Relaxed structures: Ge/In0.3125Ga0.6875As0.5P0.5 on Ge(110)

Each layer is strained to the substrate's lattice, and an alloy is one quasirandom cell.

Bulk In0.3125Ga0.6875As0.5P0.5, strained in its (110) plane (8 As, 11 Ga, 5 In and 8 P atoms), relaxed in r2SCAN+rVV10:
32
Lattice="7.9903 0 0 0 11.3 0 0 0 8.0501" pbc="T T T"
As 1.887 4.295 1.021
In 4.063 5.673 1.024
P 2.074 9.807 1.033
P 5.921 9.778 1.021
In 7.975 11.238 1.024
P 6.105 4.205 1.127
Ga 7.921 5.721 1.086
Ga 4.02 11.168 1.077
P 4.111 1.294 3.006
Ga 5.999 2.773 3.011
P 7.971 7.14 3.004
Ga 1.943 8.488 2.994
Ga 6.04 8.526 3.042
P 7.885 1.364 3.117
In 2.012 2.727 3.057
As 4.004 7.198 3.098
As 5.989 4.323 4.924
As 1.993 4.42 5.008
Ga 4.013 5.743 5.008
Ga 7.965 5.788 4.964
As 1.97 9.903 5.001
P 6.021 9.873 5.014
Ga 4.066 11.221 4.964
Ga 7.92 11.269 5.008
P 7.97 1.272 6.94
In 1.961 2.78 6.997
As 4.018 7.166 6.96
Ga 5.994 8.567 7.018
As 4.015 1.207 7.06
In 6.031 2.838 7.059
As 7.959 7.109 7.066
Ga 1.993 8.527 7.067

A superlattice of the two layers (16 As, 22 Ga, 64 Ge, 10 In and 16 P atoms), relaxed in r2SCAN:
128
Lattice="7.9903 0 0 0 11.3 0 0 0 32.0808" pbc="T T T"
Ge 7.988 0.02 0.996
Ge 7.988 5.759 1.031
Ge 1.988 9.899 0.956
Ge 5.996 9.911 0.957
Ge 3.991 11.295 1.012
Ge 1.991 4.353 1.063
Ge 5.995 4.359 1.051
Ge 3.994 5.748 1.056
Ge 0.001 1.531 2.952
Ge 3.989 1.527 2.956
Ge 5.991 2.943 3.027
Ge 1.995 2.951 3.041
Ge -0.001 7.196 3.012
Ge 3.991 7.198 3.016
Ge 1.993 8.599 3.02
Ge 5.993 8.594 3.011
Ge 3.993 0.125 4.981
Ge 7.988 0.122 4.964
Ge 1.998 4.34 5.039
Ge 5.989 4.335 5.034
Ge 7.987 5.749 4.997
Ge 3.994 5.753 4.992
Ge 1.995 10.012 5.012
Ge 5.99 10.011 5.003
Ge 3.994 1.52 7.002
Ge 7.988 1.523 6.974
Ge 1.996 2.931 7.024
Ge 5.991 2.933 7.033
Ge 3.995 7.177 6.977
Ge 7.987 7.173 6.997
Ge 1.995 8.59 7.01
Ge 5.991 8.593 7.003
Ge 3.995 0.105 9.007
Ge 7.988 0.109 8.968
Ge 5.99 4.349 9.029
Ge 1.998 4.354 9.005
Ge 3.995 5.765 8.968
Ge 7.988 5.764 9.006
Ge 1.993 9.994 9.021
Ge 5.995 9.994 9.015
Ge 0.002 1.527 10.956
Ge 3.991 1.518 11.011
Ge 1.998 2.94 10.993
Ge 5.991 2.935 11.033
Ge -0.001 7.166 11.016
Ge 3.995 7.177 10.953
Ge 1.996 8.583 11.031
Ge 5.993 8.582 11.022
Ge 0 0.113 12.937
Ge 3.995 5.78 12.937
Ge 3.994 0.118 13.026
Ge 2.009 4.358 12.981
Ge 5.983 4.362 13.036
Ge 0.002 5.769 13.031
Ge 1.991 9.998 13.043
Ge 5.997 10.015 13.018
Ge 0.002 1.487 14.927
Ge 2.006 2.854 14.904
Ge 4.007 7.159 14.927
Ge 5.996 2.877 15.001
Ge 1.992 8.531 15.033
Ge 5.993 8.553 14.994
Ge 4.002 1.429 15.095
Ge 7.968 7.108 15.086
As 1.898 4.168 16.933
P 6.094 4.06 17.041
In 4.073 5.58 16.958
Ga 7.911 5.613 17.032
P 2.081 9.777 17.043
P 5.916 9.752 17.029
Ga 4.018 11.185 17.033
In 7.979 11.229 16.993
P 4.114 1.187 19.029
In 2.011 2.602 18.997
Ga 6.001 2.649 18.965
P 7.97 7.016 18.974
Ga 1.946 8.373 18.961
Ga 6.038 8.416 19.013
P 7.884 1.251 19.146
As 4.007 7.076 19.066
As 5.993 4.226 20.859
As 1.993 4.315 20.938
Ga 7.967 5.687 20.938
Ga 4.014 5.64 20.989
As 1.972 9.785 20.971
P 6.022 9.754 20.992
Ga 4.068 11.102 20.96
Ga 7.922 11.151 21.021
P 7.974 1.164 22.944
In 1.964 2.679 22.941
As 4.017 1.105 23.031
In 6.034 2.734 22.995
As 4.02 7.044 22.957
As 7.963 6.995 23.036
Ga 1.997 8.409 23.029
Ga 5.995 8.448 22.987
As 1.888 4.176 25.033
P 2.079 9.697 25.034
P 5.922 9.67 25.028
P 6.109 4.091 25.119
In 4.063 5.557 25.083
Ga 7.925 5.604 25.092
Ga 4.022 11.059 25.084
In 7.979 11.131 25.08
P 4.114 1.189 27
Ga 6.003 2.661 27.002
P 7.972 7.03 26.999
Ga 1.944 8.374 26.983
Ga 6.041 8.413 27.038
In 2.014 2.615 27.08
P 7.885 1.252 27.184
As 4.004 7.082 27.172
As 5.997 4.205 28.904
Ga 7.966 5.663 28.942
Ga 4.066 11.101 28.936
As 1.985 4.298 29.038
As 1.974 9.796 28.97
P 6.017 9.754 29.002
Ga 4.014 5.612 29.089
Ga 7.92 11.156 29.084
As 4.003 1.191 30.961
P 7.975 1.182 31.043
As 7.974 7.049 30.999
Ga 1.995 8.469 31.046
Ga 5.994 8.506 31.033
In 1.946 2.759 31.12
In 6.036 2.789 31.084
As 4.01 7.055 31.065
